Relaxed structures from a DFT study of the aqueous cleavage of the Si-N bond of Si(OH)3-NHSiH3 (a cluster model of silicon nitride) by HF2⁻; 3 further explicit waters

They can include metastable forms and fragments. Learned potentials proposed many of the starting structures.

The reactants' complex (2 F, 14 H, 1 N, 6 O and 2 Si atoms, charge -1, singlet), relaxed in B3LYP-D4 in a continuum of water:
25
pbc="F F F"
O -0.545 1.2 -1.515
Si 0.586 0.226 -0.834
O 1.396 0.905 0.415
O -0.171 -1.139 -0.29
N 1.8 -0.088 -1.993
Si 3.52 0.037 -1.837
F -2.413 1.84 1.984
F -2.847 1.352 -0.232
O 0.056 0.916 2.754
O -2.839 -1.282 -0.584
O -0.006 -1.829 2.376
H -1.417 1.297 -1.056
H 0.932 0.962 1.295
H -1.145 -1.246 -0.465
H 1.473 -0.398 -2.909
H 3.974 1.435 -1.616
H 4.119 -0.461 -3.1
H 4.037 -0.775 -0.705
H -2.617 1.62 0.973
H -0.042 -0.064 2.779
H -0.836 1.252 2.52
H -2.988 -0.311 -0.478
H -3.142 -1.49 -1.481
H -0.826 -2.297 2.596
H -0.06 -1.664 1.404

The products' complex (2 F, 14 H, 1 N, 6 O and 2 Si atoms, charge -1, singlet), relaxed in B3LYP-D4 in a continuum of water:
25
pbc="F F F"
O 1.426 0.101 -1.427
Si 1.79 1.343 -0.45
O 0.595 1.718 0.575
O 3.244 1.13 0.242
N -1.174 -0.654 -1.4
Si -2.209 0.469 -2.24
F 2.009 2.672 -1.347
F -0.881 -0.12 1.462
O -3.401 0.62 1.354
O 3.334 -0.97 1.895
O 0.866 -2.045 1.53
H 0.459 -0.193 -1.489
H -0.004 0.99 0.947
H 3.327 0.364 0.877
H -1.232 -1.627 -1.708
H -1.889 1.829 -1.747
H -3.665 0.226 -2.054
H -1.903 0.369 -3.688
H -1.239 -0.629 -0.373
H -2.458 0.316 1.401
H -3.859 -0.076 0.861
H 2.431 -1.377 1.804
H 3.402 -0.709 2.826
H 0.175 -1.326 1.512
H 0.855 -2.422 0.637

An intermediate (2 F, 14 H, 1 N, 6 O and 2 Si atoms, charge -1, singlet), relaxed in B3LYP-D4 in a continuum of water:
25
pbc="F F F"
O -2.747 -0.526 0.796
Si -1.223 -0.153 0.196
O -0.605 -1.617 1.003
O -0.811 -0.728 -1.349
N -0.109 0.892 1.06
Si -0.231 2.62 1.138
F -1.855 1.267 -0.601
F -1.77 -3.693 1.136
O 2.383 0.509 -0.438
O 2.068 -2.088 0.418
O 1.011 0.613 -2.874
H -3.422 0.113 0.528
H 0.348 -1.81 0.838
H -0.442 -1.623 -1.34
H 0.339 0.461 1.868
H 0.762 3.074 2.15
H 0.116 3.266 -0.152
H -1.561 3.129 1.567
H -1.273 -2.777 1.066
H 2.059 0.587 -1.364
H 1.576 0.713 0.09
H 2.134 -2.714 -0.319
H 2.285 -1.205 0.027
H 0.695 1.508 -3.066
H 0.272 0.18 -2.378

An intermediate (2 F, 14 H, 1 N, 6 O and 2 Si atoms, charge -1, singlet), relaxed in B3LYP-D4 in a continuum of water:
25
pbc="F F F"
O 0.157 -0.003 -2.469
Si -0.021 1.347 -1.538
O -1.434 1.555 -0.646
O 1.276 2.388 -1.353
N 0.671 0.45 0.099
Si 0.43 1.325 1.654
F -0.647 2.239 -2.853
F -0.391 -2.125 0.594
O 0.632 -2.232 2.992
O -2.693 -0.878 0.17
O 0.923 -2.478 -1.594
H 0.045 -1.705 3.553
H -2.109 2.085 -1.096
H 1.299 3.1 -2.009
H 1.671 0.276 -0.052
H 0.386 2.779 1.416
H -0.826 0.836 2.254
H 1.577 0.999 2.531
H 0.444 -2.446 -0.718
H 0.25 -0.496 0.21
H 0.22 -2.193 2.087
H -2.347 -0.006 -0.107
H -1.871 -1.4 0.348
H 1.861 -2.562 -1.369
H 0.495 -0.855 -2.102
